Relaxed structures from a DFT study of the reaction O-H* + AlMe2(OiPr) → O-AlMe(OiPr)* + CH4 (first ligand exchange) on hydroxylated α-Al2O3(0001), with 15.3 bridging OH per nm²

They can include metastable forms and reference structures, such as a clean host or a free molecule. Learned potentials proposed many of the starting structures, and made any amorphous part.

A slab (Al50C4H30O85), relaxed in r2SCAN+rVV10 with the first 35 atoms held:
169
Lattice="12.5758 0 0 -6.2879 10.891 0 0 0 25" pbc="T T F"
Al 0.001 0 6
Al 8.085 1.556 6
Al 3.594 3.112 6
Al -0.897 4.668 6
Al 7.187 6.224 6
Al 2.696 7.78 6
Al -1.796 9.335 6
O 11.002 0.59 6.137
O 1.299 1.069 6.137
O 3.871 1.453 6.137
O 6.511 2.146 6.137
O 9.383 2.625 6.137
O -0.621 3.009 6.137
O 2.019 3.702 6.137
O 4.892 4.181 6.137
O 7.464 4.565 6.137
O -2.472 5.258 6.137
O 0.401 5.737 6.137
O 2.972 6.121 6.137
O 5.612 6.814 6.137
O -4.091 7.293 6.137
O -1.519 7.677 6.137
O 1.121 8.369 6.137
O 3.994 8.848 6.137
O 6.565 9.233 6.137
O -3.37 9.925 6.137
O -0.498 10.404 6.137
O 2.074 10.789 6.137
Al 5.391 1.038 7.002
Al 0.899 2.594 7.002
Al 8.984 4.149 7.002
Al 4.492 5.705 7.002
Al 0.001 7.261 7.002
Al -4.491 8.817 7.002
Al 3.594 10.373 7.002
Al 2.695 0.519 7.282
Al 10.78 2.073 7.28
Al 6.29 3.63 7.28
Al 1.799 5.188 7.28
Al -2.695 6.743 7.278
Al 5.39 8.299 7.281
Al 0.901 9.854 7.28
O 4.276 0.068 8.283
O 6.788 0.557 8.277
O 9.599 0.931 8.277
O -0.212 1.62 8.276
O 2.298 2.122 8.288
O 5.108 2.491 8.285
O 7.868 3.175 8.28
O 10.377 3.67 8.271
O 0.62 4.047 8.283
O 3.381 4.729 8.283
O 5.89 5.222 8.281
O 8.698 5.599 8.277
O -1.12 6.291 8.271
O 1.4 6.784 8.277
O 4.208 7.152 8.279
O 6.972 7.845 8.278
O -3.093 8.34 8.277
O -0.285 8.713 8.279
O 2.477 9.398 8.279
O 4.994 9.893 8.276
O -4.773 10.271 8.279
Al -0.908 4.666 9.14
Al 7.19 6.224 9.149
Al 0.002 0.001 9.151
Al 8.088 1.549 9.15
Al 3.601 3.111 9.156
Al 2.699 7.78 9.161
Al -1.799 9.336 9.154
Al 5.39 1.032 9.614
Al 0.9 2.598 9.618
Al 8.978 4.144 9.61
Al 4.496 5.705 9.609
Al -0.012 7.276 9.598
Al -4.491 8.818 9.612
Al 3.593 10.365 9.613
O -0.637 3.227 10.436
O 0.184 5.643 10.432
O 8.362 0.112 10.463
O 11.19 0.475 10.462
O 1.12 0.972 10.47
O 3.867 1.679 10.467
O 6.701 2.026 10.463
O 9.195 2.513 10.463
O 2.228 3.618 10.496
O 4.704 4.084 10.5
O 7.462 4.785 10.466
O -2.295 5.141 10.463
O 2.973 6.32 10.461
O 5.805 6.7 10.46
O 8.303 7.185 10.463
O -1.526 7.9 10.458
O 1.305 8.236 10.474
O 3.803 8.734 10.458
O 6.569 9.461 10.46
O -3.184 9.813 10.47
O -0.679 10.294 10.469
Al 1.721 5.226 11.315
Al 2.7 0.513 11.399
Al 10.781 2.067 11.383
Al 6.31 3.615 11.379
Al -2.689 6.735 11.386
Al 5.392 8.305 11.377
Al 0.911 9.835 11.39
Al 12.558 0.025 11.725
Al 8.068 1.562 11.724
Al 3.585 3.114 11.739
Al -0.923 4.668 11.714
Al 7.168 6.251 11.717
Al -1.81 9.348 11.726
Al 2.664 7.751 11.756
O 5.143 2.625 12.547
O 0.642 4.187 12.478
O 4.258 7.334 12.536
O 6.947 0.427 12.614
H 4.828 0.591 12.65
O 9.609 1.092 12.564
O -0.421 1.548 12.618
O 2.452 2.01 12.615
H 0.32 2.179 12.631
O 7.668 3.092 12.624
O -2.049 3.549 12.6
H 8.429 3.697 12.649
O 6.036 5.109 12.612
O 8.702 5.765 12.57
O -1.312 6.195 12.616
O 6.773 7.77 12.619
O -2.937 8.215 12.609
H 7.529 8.38 12.647
O -0.266 8.854 12.563
O 2.273 9.295 12.63
O 5.142 9.786 12.602
O -4.764 10.441 12.571
O -2.213 10.869 12.628
H 4.269 5.078 12.707
O 1.687 6.543 12.669
H -0.554 6.802 12.657
H 3.04 9.892 12.653
O 3.394 4.629 12.848
H 7.345 0.139 13.439
H -1.678 3.289 13.447
H 6.426 4.822 13.442
H 4.428 7.569 13.448
H -2.55 7.936 13.443
H 5.51 9.497 13.44
H 9.79 1.332 13.472
H 2.772 1.765 13.486
H 5.342 2.791 13.468
H 0.763 4.27 13.454
H 8.862 6.029 13.475
H -0.087 9.089 13.473
H -4.602 10.681 13.483
Al 2.492 5.742 14.024
O 1.439 4.625 14.88
H -1.178 5.016 14.93
H 3.398 7.863 15.221
H 4.615 6.587 15.28
C 3.537 6.781 15.335
H -0.801 3.392 15.562
C -0.771 4.465 15.782
C 0.672 4.878 16.04
H 0.683 5.957 16.268
H 3.241 6.543 16.361
H -1.401 4.65 16.654
H 1.26 3.058 17.021
C 1.272 4.132 17.221
H 2.307 4.437 17.38
H 0.709 4.321 18.138

A slab (Al50C4H30O85), relaxed in r2SCAN+rVV10 with the first 35 atoms held:
169
Lattice="12.5758 0 0 -6.2879 10.891 0 0 0 25" pbc="T T F"
Al 0.001 0 6
Al 8.085 1.556 6
Al 3.594 3.112 6
Al -0.897 4.668 6
Al 7.187 6.224 6
Al 2.696 7.78 6
Al -1.796 9.335 6
O 11.002 0.59 6.137
O 1.299 1.069 6.137
O 3.871 1.453 6.137
O 6.511 2.146 6.137
O 9.383 2.625 6.137
O -0.621 3.009 6.137
O 2.019 3.702 6.137
O 4.892 4.181 6.137
O 7.464 4.565 6.137
O -2.472 5.258 6.137
O 0.401 5.737 6.137
O 2.972 6.121 6.137
O 5.612 6.814 6.137
O -4.091 7.293 6.137
O -1.519 7.677 6.137
O 1.121 8.369 6.137
O 3.994 8.848 6.137
O 6.565 9.233 6.137
O -3.37 9.925 6.137
O -0.498 10.404 6.137
O 2.074 10.789 6.137
Al 5.391 1.038 7.002
Al 0.899 2.594 7.002
Al 8.984 4.149 7.002
Al 4.492 5.705 7.002
Al 0.001 7.261 7.002
Al -4.491 8.817 7.002
Al 3.594 10.373 7.002
Al 2.695 0.519 7.283
Al 10.78 2.073 7.28
Al 6.29 3.63 7.281
Al 1.798 5.188 7.281
Al -2.695 6.743 7.278
Al 5.39 8.299 7.281
Al 0.9 9.854 7.28
O 4.275 0.068 8.283
O 6.788 0.557 8.277
O 9.598 0.931 8.277
O -0.212 1.621 8.277
O 2.298 2.122 8.289
O 5.109 2.491 8.286
O 7.868 3.175 8.28
O 10.378 3.67 8.271
O 0.62 4.046 8.284
O 3.38 4.729 8.285
O 5.889 5.222 8.282
O 8.697 5.599 8.277
O -1.12 6.29 8.271
O 1.4 6.784 8.277
O 4.208 7.152 8.279
O 6.971 7.845 8.278
O -3.093 8.34 8.276
O -0.285 8.713 8.279
O 2.477 9.399 8.279
O 4.994 9.893 8.275
O -4.773 10.271 8.278
Al 0.001 0.001 9.149
Al -0.908 4.666 9.142
Al 7.189 6.223 9.149
Al 8.089 1.549 9.151
Al 3.601 3.111 9.157
Al 2.698 7.78 9.16
Al -1.799 9.335 9.153
Al 5.391 1.031 9.613
Al 0.898 2.599 9.618
Al 8.977 4.145 9.61
Al 4.494 5.705 9.611
Al -0.011 7.275 9.599
Al -4.491 8.817 9.611
Al 3.593 10.366 9.612
O -0.636 3.228 10.439
O 0.186 5.643 10.435
O 8.362 0.112 10.463
O 11.19 0.475 10.46
O 1.121 0.972 10.47
O 3.868 1.678 10.466
O 6.7 2.026 10.463
O 9.195 2.514 10.464
O 2.223 3.614 10.505
O 4.701 4.082 10.501
O 7.46 4.785 10.465
O -2.296 5.139 10.462
O 2.972 6.32 10.462
O 5.804 6.7 10.459
O 8.302 7.185 10.463
O -1.526 7.9 10.457
O 1.306 8.238 10.472
O 3.802 8.735 10.456
O 6.569 9.461 10.458
O -3.184 9.812 10.469
O -0.679 10.293 10.468
Al 1.723 5.227 11.325
Al 2.701 0.51 11.392
Al 10.779 2.067 11.382
Al 6.307 3.616 11.379
Al -2.689 6.734 11.387
Al 5.393 8.307 11.375
Al 0.911 9.836 11.39
Al 12.56 0.025 11.723
Al 8.068 1.561 11.725
Al 3.582 3.112 11.74
Al -0.925 4.67 11.716
Al 7.166 6.251 11.718
Al -1.81 9.344 11.726
Al 2.666 7.756 11.754
O 5.142 2.626 12.548
O 0.638 4.191 12.492
O 4.258 7.34 12.532
O 6.947 0.427 12.614
H 4.839 0.582 12.642
O 9.609 1.092 12.563
O -0.421 1.549 12.613
O 2.467 1.999 12.636
H 0.314 2.188 12.624
O 7.666 3.092 12.624
O -2.047 3.547 12.606
H 8.426 3.699 12.65
O 6.032 5.109 12.612
O 8.701 5.761 12.565
O -1.319 6.194 12.612
O 6.772 7.771 12.618
O -2.938 8.215 12.609
H 7.53 8.378 12.649
O -0.265 8.854 12.56
O 2.274 9.298 12.629
O 5.143 9.789 12.6
O -4.763 10.441 12.569
O -2.21 10.868 12.627
H 4.254 5.073 12.716
O 1.693 6.553 12.676
H -0.561 6.799 12.672
H 3.04 9.896 12.652
O 3.378 4.623 12.847
H 7.345 0.133 13.438
H -1.661 3.281 13.444
H 6.421 4.825 13.443
H 4.439 7.558 13.446
H -2.556 7.933 13.443
H 5.51 9.498 13.439
H 9.791 1.331 13.471
H 2.87 1.692 13.452
H 5.347 2.796 13.466
H 0.715 4.342 13.465
H 8.877 6.006 13.474
H -0.081 9.069 13.474
H -4.606 10.686 13.48
Al 2.49 5.759 14.032
H 0.931 2.244 14.932
O 1.261 4.855 14.896
H 4.777 6.484 15.103
C 3.711 6.613 15.326
H 3.527 7.693 15.401
H -0.45 2.996 15.737
C 0.613 2.758 15.841
C 1.402 4.043 16.043
H 2.463 3.778 16.188
H 3.56 6.216 16.334
H 0.728 2.082 16.692
H -0.13 5.065 17.15
C 0.922 4.799 17.273
H 1.492 5.72 17.404
H 1.027 4.194 18.177

A slab (Al50C4H30O85), relaxed in r2SCAN+rVV10 with the first 35 atoms held:
169
Lattice="12.5758 0 0 -6.2879 10.891 0 0 0 25" pbc="T T F"
Al 0.001 0 6
Al 8.085 1.556 6
Al 3.594 3.112 6
Al -0.897 4.668 6
Al 7.187 6.224 6
Al 2.696 7.78 6
Al -1.796 9.335 6
O 11.002 0.59 6.137
O 1.299 1.069 6.137
O 3.871 1.453 6.137
O 6.511 2.146 6.137
O 9.383 2.625 6.137
O -0.621 3.009 6.137
O 2.019 3.702 6.137
O 4.892 4.181 6.137
O 7.464 4.565 6.137
O -2.472 5.258 6.137
O 0.401 5.737 6.137
O 2.972 6.121 6.137
O 5.612 6.814 6.137
O -4.091 7.293 6.137
O -1.519 7.677 6.137
O 1.121 8.369 6.137
O 3.994 8.848 6.137
O 6.565 9.233 6.137
O -3.37 9.925 6.137
O -0.498 10.404 6.137
O 2.074 10.788 6.137
Al 5.39 1.038 7.002
Al 0.899 2.594 7.002
Al 8.984 4.149 7.002
Al 4.492 5.705 7.002
Al 0.001 7.261 7.002
Al -4.49 8.817 7.002
Al 3.594 10.373 7.002
Al 2.695 0.518 7.28
Al 10.78 2.075 7.281
Al 6.29 3.631 7.282
Al 1.795 5.187 7.278
Al -2.694 6.743 7.281
Al 5.392 8.298 7.282
Al 0.898 9.856 7.281
O 4.278 0.067 8.283
O 6.791 0.562 8.281
O 9.6 0.934 8.28
O -0.215 1.616 8.28
O 2.299 2.11 8.272
O 5.109 2.49 8.28
O 7.869 3.178 8.282
O 10.382 3.669 8.276
O 0.613 4.042 8.275
O 3.375 4.734 8.284
O 5.888 5.227 8.28
O 8.699 5.6 8.279
O -1.118 6.293 8.273
O 1.401 6.789 8.275
O 4.204 7.155 8.283
O 6.97 7.843 8.281
O -3.093 8.339 8.277
O -0.282 8.716 8.281
O 2.477 9.403 8.284
O 4.992 9.893 8.28
O -4.773 10.266 8.277
Al 3.597 3.103 9.145
Al 2.692 7.784 9.15
Al 8.089 1.559 9.154
Al -0.904 4.669 9.152
Al 7.19 6.222 9.153
Al -1.799 9.337 9.154
Al -6.282 10.882 9.153
Al 5.393 1.038 9.617
Al 0.888 2.576 9.601
Al 8.984 4.154 9.619
Al 4.491 5.709 9.609
Al -0.014 7.276 9.605
Al -4.486 8.814 9.615
Al 3.597 10.378 9.613
O 2.204 3.572 10.442
O 0.214 5.64 10.42
O 8.366 0.128 10.463
O 11.192 0.479 10.471
O 1.121 0.958 10.464
O 3.874 1.68 10.468
O 6.694 2.039 10.476
O 9.201 2.524 10.472
O -0.611 3.229 10.464
O 4.695 4.083 10.474
O 7.457 4.789 10.466
O -2.28 5.139 10.468
O 2.953 6.347 10.471
O 5.793 6.704 10.466
O 8.301 7.184 10.471
O -1.526 7.907 10.459
O 1.304 8.255 10.486
O 3.813 8.74 10.464
O 6.569 9.455 10.463
O -3.18 9.814 10.468
O -0.675 10.299 10.472
Al 1.759 5.148 11.27
Al 2.708 0.514 11.393
Al 10.79 2.076 11.397
Al 6.285 3.634 11.399
Al -2.69 6.727 11.405
Al 5.403 8.302 11.39
Al 0.914 9.869 11.388
Al -0.011 0.023 11.726
Al 8.07 1.589 11.728
Al 3.563 3.146 11.721
Al -0.875 4.667 11.741
Al 7.159 6.245 11.724
Al 2.704 7.807 11.727
Al -1.802 9.337 11.723
O -1.325 6.207 12.532
O 6.943 0.451 12.612
O 9.608 1.104 12.575
O -0.403 1.544 12.628
O 2.443 2.015 12.601
O 5.09 2.685 12.585
O 7.656 3.104 12.634
O -2.009 3.539 12.63
O 0.665 4.36 12.614
O 3.119 4.725 12.577
O 6.02 5.121 12.604
H 3.876 5.34 12.615
O 8.679 5.762 12.585
O 4.225 7.313 12.563
O 6.765 7.77 12.626
O -2.946 8.226 12.612
H 7.521 8.381 12.646
O -0.245 8.868 12.587
O 2.29 9.334 12.614
O 5.144 9.781 12.603
H 3.04 9.952 12.647
O -4.758 10.439 12.569
O -2.206 10.865 12.628
H 4.831 0.592 12.657
H 0.35 2.159 12.666
H 8.395 3.735 12.668
O 1.558 6.739 12.734
H 0.699 7.222 12.713
H 7.33 0.175 13.446
H -1.576 3.253 13.44
H 5.511 9.502 13.445
H 9.769 1.382 13.476
H 2.796 1.76 13.456
H 5.258 2.927 13.496
H 6.384 4.858 13.452
H 8.827 6.026 13.493
H -1.067 6.288 13.479
H 4.368 7.528 13.484
H -2.595 7.993 13.474
H -0.127 9.174 13.488
H -4.591 10.677 13.48
Al 1.351 5.3 13.951
O -0.056 6.077 14.756
H 2.864 3.676 15.241
H -2.419 5.06 15.293
C 2.556 4.717 15.396
H 3.482 5.304 15.371
H -2.476 6.807 15.617
C -2.093 5.846 15.979
C -0.571 5.896 16.051
H 2.158 4.792 16.411
H -0.219 4.938 16.467
H -0.428 7.98 16.569
H -2.538 5.66 16.959
C -0.093 7.016 16.963
H 0.997 7.026 17.005
H -0.48 6.903 17.979

A slab (Al50C4H30O85), relaxed in r2SCAN+rVV10 with the first 35 atoms held:
169
Lattice="12.5758 0 0 -6.2879 10.891 0 0 0 25" pbc="T T F"
Al 0.001 0 6
Al 8.085 1.556 6
Al 3.594 3.112 6
Al -0.897 4.668 6
Al 7.187 6.224 6
Al 2.696 7.78 6
Al -1.796 9.335 6
O 11.002 0.59 6.137
O 1.299 1.069 6.137
O 3.871 1.453 6.137
O 6.511 2.146 6.137
O 9.383 2.625 6.137
O -0.621 3.009 6.137
O 2.019 3.702 6.137
O 4.892 4.181 6.137
O 7.464 4.565 6.137
O -2.472 5.258 6.137
O 0.401 5.737 6.137
O 2.972 6.121 6.137
O 5.612 6.814 6.137
O -4.091 7.293 6.137
O -1.519 7.677 6.137
O 1.121 8.369 6.137
O 3.994 8.848 6.137
O 6.565 9.233 6.137
O -3.37 9.925 6.137
O -0.498 10.404 6.137
O 2.074 10.789 6.137
Al 5.391 1.038 7.002
Al 0.899 2.594 7.002
Al 8.984 4.149 7.002
Al 4.492 5.705 7.002
Al 0.001 7.261 7.002
Al -4.491 8.817 7.002
Al 3.594 10.373 7.002
Al 2.695 0.52 7.278
Al 10.78 2.075 7.281
Al 6.29 3.633 7.281
Al 1.797 5.191 7.282
Al -2.694 6.741 7.277
Al 5.386 8.298 7.282
Al 0.903 9.853 7.282
O 4.272 0.069 8.294
O 6.787 0.56 8.277
O 9.601 0.933 8.277
O -0.212 1.62 8.28
O 2.301 2.116 8.283
O 5.098 2.483 8.29
O 7.868 3.177 8.275
O 10.383 3.674 8.271
O 0.62 4.043 8.281
O 3.371 4.734 8.28
O 5.888 5.225 8.275
O 8.697 5.601 8.272
O -1.113 6.292 8.276
O 1.402 6.785 8.278
O 4.206 7.155 8.283
O 6.97 7.845 8.28
O -3.09 8.336 8.269
O -0.279 8.714 8.276
O 2.481 9.401 8.281
O 4.995 9.893 8.278
O -4.774 10.271 8.284
Al 8.091 1.555 9.149
Al 3.587 3.126 9.146
Al -0.896 4.672 9.147
Al 7.184 6.215 9.149
Al -1.785 9.319 9.14
Al 2.696 7.78 9.172
Al 6.282 10.888 9.155
Al 5.398 1.042 9.61
Al 0.889 2.611 9.611
Al 8.985 4.153 9.604
Al 4.484 5.72 9.624
Al 0.015 7.253 9.618
Al -4.51 8.798 9.595
Al 3.593 10.368 9.618
O -0.638 3.229 10.445
O -3.178 9.777 10.44
O 8.361 0.125 10.459
O 11.194 0.483 10.468
O 1.127 0.989 10.471
O 3.839 1.681 10.507
O 6.698 2.04 10.456
O 9.194 2.522 10.454
O 2.205 3.57 10.504
O 4.71 4.075 10.451
O 7.471 4.796 10.453
O -2.289 5.155 10.452
O 0.215 5.625 10.46
O 2.961 6.329 10.474
O 5.806 6.709 10.465
O 8.312 7.187 10.454
O -1.508 7.905 10.463
O 1.311 8.256 10.47
O 3.81 8.745 10.469
O 6.58 9.474 10.475
O -0.686 10.305 10.473
Al 2.702 0.438 11.244
Al 10.768 2.081 11.382
Al 6.315 3.653 11.381
Al 1.796 5.176 11.446
Al -2.682 6.75 11.38
Al 5.39 8.302 11.424
Al 0.922 9.848 11.389
Al 12.548 0.041 11.745
Al 8.06 1.582 11.72
Al 3.621 3.181 11.714
Al -0.934 4.69 11.705
Al 7.188 6.262 11.718
Al -1.796 9.36 11.724
Al 2.698 7.774 11.76
O 5.169 2.665 12.52
O -4.72 10.588 12.546
O 4.047 0.057 12.576
O 6.934 0.451 12.603
H 4.834 0.634 12.552
O 9.599 1.104 12.561
O -0.44 1.569 12.625
O 7.673 3.112 12.614
O 10.497 3.568 12.584
H 8.439 3.71 12.645
O 0.568 4.194 12.558
O 6.044 5.147 12.579
O 8.726 5.786 12.556
O -1.322 6.22 12.617
O 1.523 6.668 12.607
H -0.545 6.805 12.637
O 4.239 7.382 12.613
O 6.805 7.786 12.611
O -2.943 8.258 12.604
H 7.576 8.374 12.628
O -0.276 8.903 12.579
O 2.273 9.319 12.621
O 5.149 9.792 12.604
H 0.254 2.248 12.668
O 3.158 4.641 12.665
H 4.419 6.432 12.705
H 3.036 9.92 12.663
O 2.643 2.263 13.186
H 7.317 0.171 13.437
H 5.376 2.82 13.442
H -1.715 3.32 13.437
H -2.569 7.958 13.437
H 9.777 1.348 13.468
H 3.154 1.495 13.486
H 0.66 4.465 13.496
H 6.328 4.892 13.458
H 8.892 5.999 13.473
H 1.753 6.423 13.509
H -0.07 9.103 13.49
H 5.378 9.43 13.463
H -4.53 10.75 13.468
Al 2.892 3.819 14.191
O 1.505 4.585 14.932
H -1.123 4.563 15.311
H 4.891 2.591 15.42
H -0.48 2.904 15.378
C 4.329 3.528 15.508
H 5.062 4.343 15.476
C -0.549 3.854 15.917
C 0.843 4.419 16.169
H 0.227 6.474 16.273
H 3.931 3.537 16.529
H 1.405 3.709 16.796
H -1.088 3.683 16.851
C 0.785 5.759 16.884
H 1.791 6.151 17.036
H 0.292 5.672 17.854
